Relaxed structures from a DFT study of HF adsorbed on bare Ti(0001)

They can include metastable forms and reference structures, such as a clean host or a free molecule. Learned potentials proposed many of the starting structures, and made any amorphous part.

A slab (FHTi64, net moment 2.5 μB), relaxed in r2SCAN+rVV10 with the first 32 atoms held:
66
Lattice="11.7103 0 0 -5.8552 10.1414 0 0 0 24" pbc="T T F"
Ti 0 1.69 5
Ti 2.928 1.69 5
Ti 5.855 1.69 5
Ti 8.783 1.69 5
Ti -1.464 4.226 5
Ti 1.464 4.226 5
Ti 4.391 4.226 5
Ti 7.319 4.226 5
Ti -2.928 6.761 5
Ti 0 6.761 5
Ti 2.928 6.761 5
Ti 5.855 6.761 5
Ti -4.391 9.296 5
Ti -1.464 9.296 5
Ti 1.464 9.296 5
Ti 4.391 9.296 5
Ti 1.464 0.845 7.313
Ti 4.391 0.845 7.313
Ti 7.319 0.845 7.313
Ti 10.246 0.845 7.313
Ti 0 3.381 7.313
Ti 2.928 3.381 7.313
Ti 5.855 3.381 7.313
Ti 8.783 3.381 7.313
Ti -1.464 5.916 7.313
Ti 1.464 5.916 7.313
Ti 4.391 5.916 7.313
Ti 7.319 5.916 7.313
Ti -2.928 8.451 7.313
Ti 0 8.451 7.313
Ti 2.928 8.451 7.313
Ti 5.855 8.451 7.313
Ti -2.921 6.735 9.75
Ti 0.017 1.66 9.776
Ti 2.914 1.679 9.774
Ti 5.841 1.675 9.78
Ti 8.802 1.693 9.78
Ti -1.479 4.237 9.75
Ti 1.498 4.227 9.765
Ti 4.375 4.213 9.781
Ti 7.323 4.223 9.758
Ti -0.016 6.747 9.786
Ti 2.922 6.776 9.767
Ti 5.871 6.77 9.78
Ti -4.403 9.32 9.777
Ti -1.442 9.318 9.765
Ti 1.479 9.278 9.768
Ti 4.376 9.283 9.789
Ti -0.028 3.397 11.893
Ti 5.883 3.394 11.933
Ti -2.924 8.414 11.893
Ti 7.318 0.831 11.955
Ti 10.282 0.825 12.004
Ti 4.349 0.861 12.033
Ti 2.922 3.333 12.034
Ti 8.781 3.377 11.969
Ti -1.473 5.909 11.986
Ti 1.477 5.906 11.965
Ti 4.381 5.92 11.954
Ti 7.317 5.914 11.968
Ti 2.919 8.442 11.992
Ti 0.001 8.465 11.966
Ti 5.857 8.489 12.004
Ti 1.456 0.84 12.078
H 5.844 10.133 13.091
F 2.919 1.683 13.328

A slab (FHTi64, net moment 2.9 μB), relaxed in r2SCAN+rVV10 with the first 32 atoms held:
66
Lattice="11.7103 0 0 -5.8552 10.1414 0 0 0 24" pbc="T T F"
Ti 0 1.69 5
Ti 2.928 1.69 5
Ti 5.855 1.69 5
Ti 8.783 1.69 5
Ti -1.464 4.226 5
Ti 1.464 4.226 5
Ti 4.391 4.226 5
Ti 7.319 4.226 5
Ti -2.928 6.761 5
Ti 0 6.761 5
Ti 2.928 6.761 5
Ti 5.855 6.761 5
Ti -4.391 9.296 5
Ti -1.464 9.296 5
Ti 1.464 9.296 5
Ti 4.391 9.296 5
Ti 1.464 0.845 7.313
Ti 4.391 0.845 7.313
Ti 7.319 0.845 7.313
Ti 10.246 0.845 7.313
Ti 0 3.381 7.313
Ti 2.928 3.381 7.313
Ti 5.855 3.381 7.313
Ti 8.783 3.381 7.313
Ti -1.464 5.916 7.313
Ti 1.464 5.916 7.313
Ti 4.391 5.916 7.313
Ti 7.319 5.916 7.313
Ti -2.928 8.451 7.313
Ti 0 8.451 7.313
Ti 2.928 8.451 7.313
Ti 5.855 8.451 7.313
Ti 1.456 4.249 9.729
Ti 4.411 4.246 9.729
Ti -0.007 6.735 9.747
Ti 5.871 6.74 9.747
Ti -2.924 6.762 9.739
Ti 1.493 9.284 9.745
Ti 4.37 9.283 9.746
Ti 0.057 1.674 9.799
Ti 2.932 1.665 9.762
Ti 5.805 1.671 9.798
Ti 8.785 1.694 9.791
Ti -1.487 4.201 9.771
Ti 7.348 4.199 9.773
Ti 2.93 6.765 9.787
Ti -4.39 9.331 9.816
Ti -1.463 9.329 9.816
Ti 0.002 3.412 11.947
Ti 2.93 3.41 11.904
Ti 5.858 3.406 11.947
Ti -1.47 5.909 11.945
Ti 7.327 5.908 11.947
Ti 0.045 8.419 11.911
Ti 5.811 8.419 11.914
Ti 7.27 0.83 11.953
Ti 10.3 0.83 11.951
Ti 8.786 3.367 12.011
Ti 1.47 5.918 11.964
Ti 4.39 5.918 11.961
Ti -2.93 8.395 11.97
Ti 2.929 8.469 11.987
Ti 1.537 0.885 12.111
Ti 4.321 0.882 12.111
H 2.928 1.985 13.074
F -2.927 9.896 13.284

A slab (FHTi64, net moment 2.6 μB), relaxed in r2SCAN+rVV10 with the first 32 atoms held:
66
Lattice="11.7103 0 0 -5.8552 10.1414 0 0 0 24" pbc="T T F"
Ti 0 1.69 5
Ti 2.928 1.69 5
Ti 5.855 1.69 5
Ti 8.783 1.69 5
Ti -1.464 4.226 5
Ti 1.464 4.226 5
Ti 4.391 4.226 5
Ti 7.319 4.226 5
Ti -2.928 6.761 5
Ti 0 6.761 5
Ti 2.928 6.761 5
Ti 5.855 6.761 5
Ti -4.391 9.296 5
Ti -1.464 9.296 5
Ti 1.464 9.296 5
Ti 4.391 9.296 5
Ti 1.464 0.845 7.313
Ti 4.391 0.845 7.313
Ti 7.319 0.845 7.313
Ti 10.246 0.845 7.313
Ti 0 3.381 7.313
Ti 2.928 3.381 7.313
Ti 5.855 3.381 7.313
Ti 8.783 3.381 7.313
Ti -1.464 5.916 7.313
Ti 1.464 5.916 7.313
Ti 4.391 5.916 7.313
Ti 7.319 5.916 7.313
Ti -2.928 8.451 7.313
Ti 0 8.451 7.313
Ti 2.928 8.451 7.313
Ti 5.855 8.451 7.313
Ti 8.775 1.661 9.742
Ti 4.402 4.227 9.719
Ti 4.373 9.296 9.743
Ti 0.005 1.691 9.807
Ti 2.908 1.656 9.792
Ti 5.865 1.717 9.764
Ti -1.41 4.191 9.798
Ti 1.425 4.217 9.792
Ti 7.318 4.258 9.756
Ti 2.955 6.746 9.765
Ti 5.885 6.74 9.757
Ti -2.931 6.756 9.792
Ti 0.011 6.792 9.765
Ti -1.427 9.283 9.767
Ti 1.447 9.283 9.784
Ti -4.39 9.353 9.798
Ti 4.412 0.841 11.95
Ti 2.971 3.406 11.906
Ti 5.851 3.401 11.949
Ti 8.736 3.369 11.898
Ti 1.471 5.931 11.95
Ti 5.829 8.412 11.901
Ti 7.307 0.832 11.962
Ti 10.215 0.826 11.985
Ti -1.424 5.88 11.955
Ti 4.408 5.901 11.951
Ti 7.33 5.921 12.005
Ti -0.014 8.438 12.009
Ti 2.914 8.443 11.959
Ti -2.934 8.503 11.956
Ti 1.433 0.934 12.134
Ti 0.059 3.307 12.139
H 1.73 2.687 13.069
F -0.22 1.558 13.361

A slab (FHTi64, net moment 2.9 μB), relaxed in r2SCAN+rVV10 with the first 32 atoms held:
66
Lattice="11.7103 0 0 -5.8552 10.1414 0 0 0 24" pbc="T T F"
Ti 0 1.69 5
Ti 2.928 1.69 5
Ti 5.855 1.69 5
Ti 8.783 1.69 5
Ti -1.464 4.226 5
Ti 1.464 4.226 5
Ti 4.391 4.226 5
Ti 7.319 4.226 5
Ti -2.928 6.761 5
Ti 0 6.761 5
Ti 2.928 6.761 5
Ti 5.855 6.761 5
Ti -4.391 9.296 5
Ti -1.464 9.296 5
Ti 1.464 9.296 5
Ti 4.391 9.296 5
Ti 1.464 0.845 7.313
Ti 4.391 0.845 7.313
Ti 7.319 0.845 7.313
Ti 10.246 0.845 7.313
Ti 0 3.381 7.313
Ti 2.928 3.381 7.313
Ti 5.855 3.381 7.313
Ti 8.783 3.381 7.313
Ti -1.464 5.916 7.313
Ti 1.464 5.916 7.313
Ti 4.391 5.916 7.313
Ti 7.319 5.916 7.313
Ti -2.928 8.451 7.313
Ti 0 8.451 7.313
Ti 2.928 8.451 7.313
Ti 5.855 8.451 7.313
Ti 2.952 1.686 9.746
Ti 5.836 1.7 9.745
Ti 7.36 4.205 9.727
Ti -2.943 6.775 9.745
Ti 0.028 6.778 9.743
Ti -4.375 9.28 9.746
Ti 1.466 9.266 9.742
Ti -0.018 1.703 9.805
Ti 8.811 1.698 9.792
Ti -1.453 4.201 9.79
Ti 1.443 4.205 9.781
Ti 4.407 4.243 9.787
Ti 2.956 6.746 9.775
Ti 5.85 6.743 9.786
Ti -1.447 9.291 9.792
Ti 4.402 9.325 9.78
Ti 1.497 0.828 11.916
Ti 7.284 0.813 11.893
Ti -1.451 5.963 11.894
Ti 4.393 0.859 11.974
Ti 10.244 0.853 12.032
Ti -0.01 3.382 12.032
Ti 2.936 3.368 11.952
Ti 5.922 3.403 11.977
Ti 8.759 3.4 12.037
Ti 1.466 5.908 11.953
Ti 4.385 5.924 12.009
Ti 7.334 5.855 11.976
Ti -2.934 8.448 11.972
Ti 0.008 8.449 11.982
Ti 2.937 8.455 11.953
Ti 5.874 8.453 11.954
H 7.324 4.228 13.085
F 10.235 2.54 13.243

A slab (FHTi64, net moment 2.9 μB), relaxed in r2SCAN+rVV10 with the first 32 atoms held:
66
Lattice="11.7103 0 0 -5.8552 10.1414 0 0 0 24" pbc="T T F"
Ti 0 1.69 5
Ti 2.928 1.69 5
Ti 5.855 1.69 5
Ti 8.783 1.69 5
Ti -1.464 4.226 5
Ti 1.464 4.226 5
Ti 4.391 4.226 5
Ti 7.319 4.226 5
Ti -2.928 6.761 5
Ti 0 6.761 5
Ti 2.928 6.761 5
Ti 5.855 6.761 5
Ti -4.391 9.296 5
Ti -1.464 9.296 5
Ti 1.464 9.296 5
Ti 4.391 9.296 5
Ti 1.464 0.845 7.313
Ti 4.391 0.845 7.313
Ti 7.319 0.845 7.313
Ti 10.246 0.845 7.313
Ti 0 3.381 7.313
Ti 2.928 3.381 7.313
Ti 5.855 3.381 7.313
Ti 8.783 3.381 7.313
Ti -1.464 5.916 7.313
Ti 1.464 5.916 7.313
Ti 4.391 5.916 7.313
Ti 7.319 5.916 7.313
Ti -2.928 8.451 7.313
Ti 0 8.451 7.313
Ti 2.928 8.451 7.313
Ti 5.855 8.451 7.313
Ti 2.959 1.7 9.745
Ti 5.842 1.683 9.746
Ti 1.432 4.201 9.727
Ti -2.943 6.777 9.742
Ti 0.027 6.774 9.746
Ti -4.383 9.264 9.742
Ti 1.458 9.281 9.746
Ti -0.02 1.699 9.792
Ti 8.805 1.701 9.806
Ti -1.463 4.202 9.791
Ti 4.383 4.242 9.786
Ti 7.347 4.206 9.781
Ti 2.941 6.74 9.787
Ti 5.836 6.747 9.774
Ti -1.473 9.289 9.793
Ti 4.393 9.327 9.78
Ti 1.503 0.813 11.89
Ti 7.289 0.825 11.918
Ti -1.47 5.964 11.895
Ti 4.394 0.858 11.976
Ti 10.253 0.852 12.032
Ti 0.027 3.396 12.036
Ti 2.868 3.402 11.978
Ti 5.851 3.366 11.952
Ti 8.794 3.383 12.031
Ti 1.455 5.849 11.978
Ti 4.406 5.92 12.008
Ti 7.322 5.909 11.952
Ti -2.932 8.447 11.983
Ti 0.013 8.445 11.971
Ti 2.916 8.451 11.953
Ti 5.851 8.455 11.953
H 1.462 4.222 13.088
F -1.45 2.541 13.242

A slab (FHTi64, net moment 12.4 μB), relaxed in rev-vdW-DF2 with the first 32 atoms held:
66
Lattice="11.6682 0 0 -5.8341 10.1049 0 0 0 23.9136" pbc="T T F"
Ti 0 1.684 4.982
Ti 2.917 1.684 4.982
Ti 5.834 1.684 4.982
Ti 8.751 1.684 4.982
Ti -1.459 4.211 4.982
Ti 1.459 4.211 4.982
Ti 4.375 4.211 4.982
Ti 7.293 4.211 4.982
Ti -2.917 6.737 4.982
Ti 0 6.737 4.982
Ti 2.917 6.737 4.982
Ti 5.834 6.737 4.982
Ti -4.375 9.262 4.982
Ti -1.459 9.262 4.982
Ti 1.459 9.262 4.982
Ti 4.375 9.262 4.982
Ti 1.459 0.842 7.287
Ti 4.375 0.842 7.287
Ti 7.293 0.842 7.287
Ti 10.209 0.842 7.287
Ti 0 3.369 7.287
Ti 2.918 3.369 7.287
Ti 5.834 3.369 7.287
Ti 8.751 3.369 7.287
Ti -1.459 5.895 7.287
Ti 1.459 5.895 7.287
Ti 4.375 5.895 7.287
Ti 7.293 5.895 7.287
Ti -2.917 8.421 7.287
Ti 0 8.421 7.287
Ti 2.918 8.421 7.287
Ti 5.834 8.421 7.287
Ti 5.842 1.683 9.645
Ti 0.024 1.694 9.703
Ti 2.895 1.703 9.748
Ti 8.706 1.711 9.661
Ti -1.456 4.185 9.669
Ti 1.441 4.2 9.726
Ti 4.338 4.218 9.663
Ti 7.298 4.25 9.682
Ti -2.962 6.743 9.667
Ti -0.028 6.749 9.655
Ti 5.853 6.713 9.671
Ti 2.922 6.778 9.665
Ti -1.46 9.239 9.678
Ti 4.34 9.246 9.66
Ti -4.374 9.307 9.683
Ti 1.459 9.275 9.688
Ti 4.412 0.797 11.827
Ti 7.285 0.844 11.848
Ti 10.172 0.831 11.778
Ti 5.815 3.354 11.794
Ti 8.754 3.37 11.839
Ti -1.472 5.883 11.798
Ti 4.367 5.895 11.815
Ti 1.468 5.957 11.795
Ti 0.03 8.404 11.841
Ti 5.831 8.425 11.792
Ti 1.47 0.814 11.941
Ti -0.036 3.358 11.906
Ti 2.943 3.408 11.91
Ti 7.302 5.904 11.871
Ti -2.926 8.443 11.852
Ti 2.908 8.425 11.874
H -2.861 10.092 12.939
F 1.47 2.562 13.117

A slab (FHTi64, net moment 4.1 μB), relaxed in vdW-DF2 with the first 32 atoms held:
66
Lattice="11.8977 0 0 -5.9488 10.3037 0 0 0 24.384" pbc="T T F"
Ti 0 1.717 5.08
Ti 2.975 1.717 5.08
Ti 5.949 1.717 5.08
Ti 8.924 1.717 5.08
Ti -1.487 4.294 5.08
Ti 1.487 4.294 5.08
Ti 4.461 4.294 5.08
Ti 7.436 4.294 5.08
Ti -2.975 6.869 5.08
Ti 0 6.869 5.08
Ti 2.975 6.869 5.08
Ti 5.949 6.869 5.08
Ti -4.461 9.445 5.08
Ti -1.487 9.445 5.08
Ti 1.487 9.445 5.08
Ti 4.461 9.445 5.08
Ti 1.487 0.859 7.43
Ti 4.461 0.859 7.43
Ti 7.436 0.859 7.43
Ti 10.41 0.859 7.43
Ti 0 3.435 7.43
Ti 2.975 3.435 7.43
Ti 5.949 3.435 7.43
Ti 8.924 3.435 7.43
Ti -1.487 6.011 7.43
Ti 1.487 6.011 7.43
Ti 4.461 6.011 7.43
Ti 7.436 6.011 7.43
Ti -2.975 8.586 7.43
Ti 0 8.586 7.43
Ti 2.975 8.586 7.43
Ti 5.949 8.586 7.43
Ti 5.955 1.714 9.837
Ti -0.023 6.878 9.843
Ti 4.433 9.43 9.847
Ti 0.023 1.726 9.896
Ti 2.955 1.733 9.944
Ti 8.885 1.742 9.851
Ti -1.487 4.273 9.856
Ti 1.472 4.281 9.919
Ti 4.431 4.302 9.85
Ti 7.442 4.323 9.87
Ti 5.965 6.849 9.858
Ti -3.009 6.876 9.857
Ti 2.983 6.906 9.854
Ti -1.488 9.424 9.871
Ti -4.459 9.482 9.874
Ti 1.493 9.456 9.871
Ti 10.373 0.843 12.016
Ti 5.927 3.418 12.03
Ti -1.496 5.998 12.036
Ti 4.454 6.007 12.05
Ti 1.499 6.077 12.029
Ti 5.944 8.589 12.028
Ti 4.505 0.814 12.069
Ti 7.43 0.86 12.076
Ti -0.043 3.427 12.137
Ti 8.931 3.437 12.07
Ti 3.013 3.482 12.141
Ti 7.448 6.021 12.092
Ti -2.983 8.606 12.089
Ti 0.037 8.57 12.064
Ti 2.969 8.591 12.099
Ti 1.494 0.819 12.174
H -2.916 10.292 13.168
F 1.503 2.615 13.366

A slab (FHTi64, net moment 4.5 μB), relaxed in RPBE with the first 32 atoms held:
66
Lattice="11.8731 0 0 -5.9366 10.2824 0 0 0 24.3336" pbc="T T F"
Ti 0 1.714 5.069
Ti 2.969 1.714 5.069
Ti 5.936 1.714 5.069
Ti 8.905 1.714 5.069
Ti -1.484 4.285 5.069
Ti 1.484 4.285 5.069
Ti 4.452 4.285 5.069
Ti 7.421 4.285 5.069
Ti -2.969 6.855 5.069
Ti 0 6.855 5.069
Ti 2.969 6.855 5.069
Ti 5.936 6.855 5.069
Ti -4.452 9.425 5.069
Ti -1.484 9.425 5.069
Ti 1.484 9.425 5.069
Ti 4.452 9.425 5.069
Ti 1.484 0.857 7.415
Ti 4.452 0.857 7.415
Ti 7.421 0.857 7.415
Ti 10.388 0.857 7.415
Ti 0 3.428 7.415
Ti 2.969 3.428 7.415
Ti 5.936 3.428 7.415
Ti 8.905 3.428 7.415
Ti -1.484 5.998 7.415
Ti 1.484 5.998 7.415
Ti 4.452 5.998 7.415
Ti 7.421 5.998 7.415
Ti -2.969 8.569 7.415
Ti 0 8.569 7.415
Ti 2.969 8.569 7.415
Ti 5.936 8.569 7.415
Ti 5.95 1.701 9.832
Ti 8.873 1.728 9.841
Ti 4.429 4.283 9.848
Ti -0.009 6.867 9.828
Ti 2.991 6.876 9.843
Ti 4.438 9.401 9.831
Ti 0.038 1.715 9.885
Ti 2.956 1.731 9.908
Ti -1.466 4.253 9.858
Ti 1.472 4.264 9.896
Ti 7.438 4.305 9.873
Ti 5.954 6.832 9.865
Ti -2.991 6.866 9.865
Ti -1.479 9.401 9.85
Ti 1.498 9.427 9.865
Ti -4.439 9.462 9.864
Ti 4.471 0.815 12.048
Ti 10.358 0.838 11.998
Ti 5.916 3.411 12.028
Ti -1.477 5.985 12.028
Ti 1.491 6.054 12.01
Ti 5.944 8.582 12.03
Ti 7.41 0.856 12.064
Ti -0.015 3.413 12.129
Ti 8.921 3.421 12.066
Ti 2.984 3.458 12.123
Ti 4.447 5.985 12.054
Ti 7.43 6.001 12.093
Ti -2.975 8.606 12.089
Ti 0.015 8.561 12.053
Ti 2.975 8.568 12.072
Ti 1.507 0.836 12.16
H -2.914 10.276 13.165
F 1.501 2.603 13.371
